Relaxed structures: CoSi on AlGaSb2(110)

The contact is strained to fit the semiconductor's face, in one or more orientations, and the learned potential PET-MAD chose the terminations. DFT then relaxed each cell, with the semiconductor's middle held.

A periodic cell with two interfaces (Al14Co40Ga12Sb26Si34), relaxed in r2SCAN:
126
Lattice="4.3582 6.1521 0 -4.3582 6.1521 0 3.8994 0.1674 42.013" pbc="T T T"
Ga 0 6.152 1.09
Ga 4.358 6.152 1.09
Sb -2.179 7.684 1.09
Sb 2.179 7.684 1.09
Al 2.179 3.076 3.269
Sb 0 4.62 3.269
Al 2.179 9.228 3.269
Sb 0 10.772 3.269
Ga 0 6.152 5.448
Ga 4.358 6.152 5.448
Sb -2.179 7.684 5.448
Sb 2.179 7.684 5.448
Sb 0.02 4.551 7.534
Sb 0.02 10.703 7.534
Al 2.211 3.021 7.676
Al 2.211 9.173 7.676
Ga -0.01 6.015 9.695
Ga 4.349 6.015 9.695
Sb -2.255 7.705 9.957
Sb 2.103 7.705 9.957
Sb 0.399 4.614 11.919
Al -0.424 7.914 11.932
Al 3.934 7.914 11.932
Sb 0.399 10.766 11.919
Co 1.703 2.517 12.495
Co 1.703 8.669 12.495
Co -1.673 4.883 13.276
Co 2.686 4.883 13.276
Co 0.47 6.501 13.545
Co 4.828 6.501 13.545
Si -1.778 7.026 14.012
Si 2.58 7.026 14.012
Co -0.463 2.722 14.109
Co -0.463 8.874 14.109
Si 1.756 3.369 14.638
Si 1.756 9.521 14.638
Si -0.388 4.938 15.076
Si 3.97 4.938 15.076
Co 1.734 5.573 15.677
Si 0.422 7.428 15.669
Si 4.781 7.428 15.669
Co 1.734 11.725 15.677
Co 2.652 1.851 16.315
Co 2.652 8.003 16.315
Co 0.476 3.386 16.567
Co 0.476 9.538 16.567
Si 2.599 3.958 17.207
Co -0.442 5.81 17.218
Co 3.916 5.81 17.218
Si 2.599 10.111 17.207
Si 1.786 0.306 17.801
Si 1.786 6.458 17.801
Si -0.394 8 18.189
Si 3.965 8 18.189
Co 1.743 2.486 18.773
Si 0.427 4.345 18.774
Co 1.743 8.638 18.773
Si 0.427 10.498 18.774
Co 2.652 4.917 19.427
Co 2.652 11.069 19.427
Co 0.473 6.46 19.685
Co 4.831 6.46 19.685
Si -1.754 7.032 20.331
Si 2.604 7.032 20.331
Co -0.436 8.894 20.328
Co 3.922 8.894 20.328
Si 1.79 3.381 20.913
Si 1.79 9.533 20.913
Si -0.396 4.923 21.309
Si 3.962 4.924 21.309
Co 1.744 5.563 21.904
Si 0.427 7.422 21.881
Si 4.785 7.422 21.881
Co 1.744 11.715 21.904
Co 2.652 1.836 22.539
Co 2.652 7.988 22.539
Co 0.479 3.392 22.785
Co 0.479 9.544 22.785
Si 2.611 3.954 23.473
Co -0.429 5.811 23.452
Co 3.929 5.811 23.452
Si 2.611 10.106 23.473
Si 1.78 6.438 24.041
Si 6.138 6.438 24.041
Si -0.385 7.992 24.402
Si 3.973 7.993 24.402
Co 1.708 2.479 24.968
Si 0.454 4.377 25.04
Si 4.812 4.377 25.04
Co 1.708 8.631 24.968
Co 2.651 4.917 25.69
Co 2.651 11.069 25.69
Co 0.546 6.497 25.975
Co 4.904 6.497 25.975
Si 2.68 0.886 26.45
Co 3.884 2.747 26.466
Si 2.68 7.038 26.45
Co 3.884 8.899 26.466
Al 1.717 3.033 27.404
Al 1.717 9.185 27.404
Sb -0.258 4.932 27.879
Sb 4.1 4.932 27.878
Sb 1.709 1.791 29.925
Sb 1.709 7.943 29.925
Ga -0.485 6.427 30.159
Ga 3.873 6.427 30.159
Al 1.72 3.245 32.171
Sb 3.899 4.792 32.235
Al 1.72 9.397 32.171
Sb 3.899 10.944 32.235
Ga -0.458 6.328 34.399
Ga 3.9 6.328 34.399
Sb 1.722 7.865 34.37
Sb 6.08 7.865 34.37
Al 1.72 3.243 36.565
Sb 3.899 4.788 36.565
Al 1.72 9.396 36.565
Sb 3.899 10.94 36.565
Ga -0.459 6.319 38.744
Ga 3.899 6.319 38.744
Sb 1.72 7.851 38.744
Sb 6.079 7.851 38.744
Al 1.72 3.243 40.923
Sb 3.899 4.788 40.923
Al 1.72 9.396 40.923
Sb 3.899 10.94 40.923

A periodic cell with two interfaces (Al23Co57Ga18Sb39Si51), relaxed in r2SCAN:
188
Lattice="4.3582 6.1521 0 -8.7165 6.1521 0 -3.1319 -1.498 42.4785" pbc="T T T"
Sb -2.179 1.532 1.09
Ga -8.716 6.152 1.09
Ga -4.358 6.152 1.09
Ga 0 6.152 1.09
Sb -6.537 7.684 1.09
Sb -2.179 7.684 1.09
Al -2.179 3.076 3.269
Sb -4.358 4.62 3.269
Sb 0 4.62 3.269
Al -6.537 9.228 3.269
Al -2.179 9.228 3.269
Sb -4.358 10.772 3.269
Sb -2.179 1.532 5.448
Ga -8.716 6.152 5.448
Ga -4.358 6.152 5.448
Ga 0 6.152 5.448
Sb -6.537 7.684 5.448
Sb -2.179 7.684 5.448
Al -2.187 9.305 7.547
Sb -4.328 4.608 7.585
Sb 0.013 4.588 7.595
Al -2.169 3.034 7.677
Al -6.534 9.196 7.665
Sb -4.388 10.788 7.657
Sb -2.145 7.675 9.624
Ga -4.37 6.2 9.7
Ga 0.072 6.225 9.668
Ga -8.822 6.132 9.88
Sb -6.578 7.653 9.895
Sb -2.195 1.643 9.988
Sb -4.264 4.505 11.81
Sb -0.384 4.579 11.772
Al -2.018 8.917 11.939
Al -5.892 8.211 12.425
Sb -5.106 11.075 12.416
Al -2.262 2.565 12.67
Al -3.545 6.915 12.866
Co -2.276 4.993 13.424
Si 0.403 2.712 13.534
Si -0.984 6.865 13.54
Co -3.815 9.174 13.465
Co -0.88 0.908 13.641
Si -6.845 4.845 13.559
Co -5.606 2.841 14.218
Co 0.209 4.928 14.225
Co -7.033 6.975 14.165
Co -4.83 5.421 14.327
Co -6.296 9.609 14.346
Co -3.381 1.353 14.432
Si -3.588 3.626 14.949
Si 2.202 5.71 14.984
Si -5.044 7.733 14.972
Co -1.41 3.025 15.064
Co -8.659 5.08 15.09
Co -2.851 7.134 15.129
Si -1.533 5.246 15.637
Si -2.97 9.351 15.648
Si -0.037 1.14 15.682
Si 0.689 3.696 16.035
Si -6.563 5.769 16.022
Si -0.759 7.804 16.05
Si -2.492 1.714 16.6
Co -5.258 3.972 16.595
Si -3.95 5.813 16.591
Co 0.551 6.006 16.615
Co -6.698 8.076 16.597
Si -5.393 9.928 16.598
Co -2.66 3.909 17.249
Co -1.207 -0.191 17.267
Co -4.121 8.01 17.263
Co -0.481 2.384 17.538
Co -7.739 4.436 17.527
Co -1.941 6.479 17.539
Co -4.296 1.99 18.168
Co 1.52 4.045 18.16
Si -0.683 4.664 18.171
Co -5.75 6.093 18.154
Si -7.941 6.717 18.178
Si -2.134 8.766 18.169
Si -4.4 4.217 18.743
Si 1.409 6.265 18.754
Si -5.853 8.32 18.751
Si -2.227 2.678 19.141
Si -3.676 6.781 19.148
Si -5.123 10.882 19.15
Co -0.906 0.88 19.727
Si 0.414 2.743 19.727
Si -6.848 4.791 19.729
Co -2.359 4.981 19.724
Si -1.044 6.844 19.729
Co -3.809 9.085 19.73
Co -5.569 2.892 20.374
Co 0.243 4.94 20.373
Co -7.018 6.989 20.373
Co -3.386 1.349 20.632
Co -4.837 5.455 20.631
Co -6.287 9.553 20.634
Co -1.393 3.021 21.276
Si -3.587 3.641 21.284
Co -8.651 5.066 21.293
Si 2.229 5.689 21.291
Co -2.849 7.125 21.293
Si -5.036 7.742 21.296
Si -1.491 5.24 21.862
Si -8.752 7.291 21.859
Si -2.949 9.342 21.878
Si 0.691 3.708 22.252
Si -6.579 5.752 22.258
Si -0.771 7.809 22.252
Co -5.261 3.963 22.84
Co 0.559 6.018 22.842
Co -6.698 8.068 22.838
Si -2.494 1.724 22.852
Si -3.956 5.831 22.866
Si -5.394 9.925 22.874
Co -2.663 3.921 23.476
Co -9.915 5.963 23.496
Co -4.108 8.021 23.544
Co -0.48 2.374 23.701
Co -1.938 6.47 23.714
Co -7.736 4.406 23.758
Co -4.308 2.023 24.363
Co 1.502 4.073 24.367
Si -0.695 4.654 24.423
Co -5.759 6.088 24.357
Si -7.944 6.703 24.388
Si -6.494 2.619 24.456
Si -2.927 0.115 24.99
Si -4.417 4.217 24.98
Si -5.839 8.312 25.018
Si -2.171 2.782 25.454
Si -9.448 4.81 25.515
Si -3.68 6.867 25.547
Co -0.901 0.944 25.9
Si 0.437 2.74 25.898
Co -2.386 5.032 25.908
Si -1.022 6.812 25.852
Co -3.774 9.154 26.005
Si -6.843 4.794 26.133
Co -7.024 6.961 26.455
Co -5.529 2.808 26.611
Co 0.227 4.943 26.568
Co -3.376 1.418 26.721
Co -4.843 5.451 26.749
Co -6.329 9.6 26.767
Al -2.113 -0.387 27.542
Al -5.184 7.67 27.738
Sb -3.393 3.7 27.875
Al -8.665 7.191 28.068
Al -0.538 6.804 28.256
Sb -7.243 2.763 28.426
Sb 0.711 3.514 28.649
Sb -5.31 6.324 30.26
Ga -7.367 4.62 30.378
Ga -3.222 4.664 30.44
Sb -9.617 6.091 30.405
Sb -1.018 6.164 30.73
Ga 1.211 4.736 30.886
Al -0.952 1.569 32.579
Sb -3.136 3.12 32.62
Al -5.242 7.68 32.597
Sb -7.505 3.198 32.657
Al -5.358 1.676 32.78
Sb -7.444 9.179 32.828
Ga -3.127 4.635 34.832
Sb -9.679 6.212 34.815
Sb -5.291 6.185 34.829
Ga -7.498 4.679 34.855
Ga 1.235 4.667 34.9
Sb -0.954 6.179 34.869
Al -5.311 1.578 37.031
Al -0.953 1.578 37.031
Sb -7.49 3.122 37.031
Sb -3.132 3.122 37.031
Al -5.311 7.73 37.031
Sb -7.49 9.274 37.031
Ga -7.49 4.654 39.21
Ga -3.132 4.654 39.21
Ga 1.226 4.654 39.21
Sb -9.669 6.186 39.21
Sb -5.311 6.186 39.21
Sb -0.953 6.186 39.21
Al -5.311 1.578 41.389
Al -0.953 1.578 41.389
Sb -7.49 3.122 41.389
Sb -3.132 3.122 41.389
Al -5.311 7.73 41.389
Sb -7.49 9.274 41.389

A periodic cell with two interfaces (Al23Co57Ga20Sb39Si51), relaxed in r2SCAN:
190
Lattice="4.3582 6.1521 0 -8.7165 6.1521 0 -0.9635 1.3239 42.6616" pbc="T T T"
Ga -4.358 6.152 1.09
Ga 0 6.152 1.09
Sb -6.537 7.684 1.09
Sb -2.179 7.684 1.09
Sb 2.179 7.684 1.09
Ga -4.358 12.304 1.09
Al -2.179 3.076 3.269
Sb -4.358 4.62 3.269
Sb 0 4.62 3.269
Al -6.537 9.228 3.269
Al -2.179 9.228 3.269
Sb -4.358 10.772 3.269
Ga -4.358 6.152 5.448
Ga 0 6.152 5.448
Sb -6.537 7.684 5.448
Sb -2.179 7.684 5.448
Sb 2.179 7.684 5.448
Ga -4.358 12.304 5.448
Al -2.2 3.123 7.603
Sb -4.418 4.581 7.604
Sb 0.028 4.592 7.603
Al -6.515 9.209 7.645
Sb -4.345 10.757 7.583
Al -2.209 9.154 7.673
Ga -8.69 6.344 9.569
Ga -4.436 6.078 9.782
Ga -0.023 6.08 9.791
Sb -2.252 7.565 9.846
Sb 2.146 7.757 9.803
Sb -6.482 7.779 9.927
Sb -4.366 10.919 11.718
Al -1.323 2.813 12.028
Sb -4.837 4.446 11.962
Sb 0.342 4.976 12.267
Al -2.05 8.199 12.448
Al -6.306 9.238 12.358
Al 0.554 8.145 12.709
Al -7.036 6.783 12.95
Co -2.517 10.598 13.395
Co 0.386 2.539 13.597
Si -2.314 4.816 13.674
Co -0.95 6.57 13.682
Si 3.47 6.857 13.655
Si -3.929 8.896 13.773
Co -2.159 2.628 14.249
Co -3.562 6.736 14.22
Co -5.069 10.849 14.269
Co 1.46 6.171 14.438
Co -4.317 4.153 14.485
Co -5.848 8.214 14.483
Si -5.598 5.93 15.018
Si 1.651 3.914 15.07
Co -2.002 8.604 15.136
Co -0.535 4.502 15.212
Co -7.795 6.543 15.208
Si 0.201 8.007 15.176
Si -3.301 10.485 15.706
Si -0.415 2.294 15.755
Si -1.884 6.393 15.755
Si -2.616 3.833 16.133
Si 3.188 5.879 16.122
Si -4.074 7.891 16.125
Co -3.946 5.62 16.689
Si 0.563 5.814 16.686
Co 1.876 7.673 16.701
Si -6.704 7.859 16.703
Co -5.393 9.712 16.678
Si -0.899 9.916 16.669
Co -6.534 5.656 17.34
Co 0.733 3.62 17.36
Co -0.721 7.726 17.354
Co -1.451 5.151 17.633
Co -8.721 7.199 17.629
Co -2.908 9.242 17.606
Co 2.36 5.537 18.244
Si -4.159 11.057 18.25
Si -1.251 2.868 18.276
Co -3.449 3.484 18.256
Si -2.706 6.964 18.268
Co -4.902 7.58 18.251
Si -4.796 5.356 18.835
Si 1.014 7.411 18.849
Si -6.243 9.459 18.834
Si 0.29 4.849 19.241
Si -6.975 6.893 19.232
Si -1.167 8.952 19.236
Co 0.425 2.541 19.816
Si -2.347 4.785 19.822
Co -1.025 6.647 19.823
Si 3.465 6.829 19.82
Si -3.798 8.886 19.812
Co -2.48 10.749 19.812
Co -2.179 2.582 20.47
Co -3.629 6.686 20.46
Co -5.082 10.783 20.462
Co -4.362 4.122 20.725
Co 1.452 6.169 20.729
Co -5.813 8.223 20.72
Si 1.652 3.88 21.376
Co -0.542 4.498 21.378
Si -5.615 5.935 21.376
Co -7.809 6.553 21.374
Si 0.192 7.986 21.384
Co -2.002 8.612 21.374
Si -0.442 2.273 21.953
Si -1.895 6.388 21.957
Si -3.344 10.486 21.96
Si -2.623 3.819 22.345
Si -4.067 7.928 22.337
Si -5.527 12.012 22.352
Co -3.944 5.612 22.924
Si 0.563 5.795 22.944
Co 1.865 7.659 22.938
Si -6.699 7.848 22.943
Co -5.391 9.718 22.934
Si -0.899 9.902 22.95
Co 0.734 3.593 23.589
Co -6.543 5.655 23.597
Co -0.725 7.702 23.6
Co -1.444 5.154 23.81
Co -8.723 7.196 23.817
Co -2.916 9.266 23.847
Co -4.881 7.576 24.424
Si -1.257 2.872 24.475
Co -3.461 3.465 24.457
Co 2.342 5.514 24.471
Si -2.695 6.971 24.515
Si -4.159 11.065 24.539
Si -4.8 5.398 25.066
Si 1.018 7.376 25.098
Si -6.234 9.445 25.091
Si -6.998 6.832 25.549
Si -1.204 8.892 25.54
Si 0.305 4.749 25.55
Co 0.395 2.466 26.011
Si -2.381 4.806 25.979
Co -0.996 6.564 26.034
Si 3.396 6.814 26.03
Si -3.801 8.861 26.113
Co -2.49 10.709 26.092
Co -2.211 2.645 26.581
Co -3.584 6.671 26.611
Co -5.104 10.803 26.65
Co -4.366 4.157 26.841
Co -5.777 8.161 26.82
Co 1.395 6.098 27.023
Ga 0.102 8.127 27.569
Al -7.131 9.879 27.703
Sb -5.561 6.001 28.104
Ga -0.561 2.155 28.157
Al -3.425 10.335 28.257
Al -2.76 4.015 28.52
Sb -0.748 5.838 28.532
Sb -5.586 11.929 28.972
Sb -3.17 8.927 30.513
Sb -7.399 9.111 30.497
Ga -5.376 7.335 30.582
Ga -0.905 7.541 30.644
Sb -3.113 2.948 30.901
Ga -0.884 1.526 30.976
Al 1.242 4.43 32.775
Sb -0.924 5.998 32.838
Al -3.13 10.454 32.767
Sb -5.361 5.925 32.862
Sb -5.256 12.064 32.939
Al -3.128 4.508 33.004
Ga -5.341 7.476 35.03
Ga -0.944 7.486 35.04
Sb -7.487 9.048 34.995
Sb -3.141 8.993 35.013
Ga -0.923 1.336 35.07
Sb -3.114 2.852 35.077
Al -3.143 4.4 37.214
Al 1.216 4.4 37.214
Sb -5.322 5.944 37.214
Sb -0.963 5.944 37.214
Al -3.143 10.552 37.214
Sb -5.322 12.096 37.214
Ga -0.964 1.324 39.393
Sb -3.143 2.856 39.393
Ga -5.322 7.476 39.393
Ga -0.963 7.476 39.393
Sb -7.501 9.008 39.393
Sb -3.143 9.008 39.393
Al -3.143 4.4 41.572
Al 1.216 4.4 41.572
Sb -5.322 5.944 41.572
Sb -0.963 5.944 41.572
Al -3.143 10.552 41.572
Sb -5.322 12.096 41.572
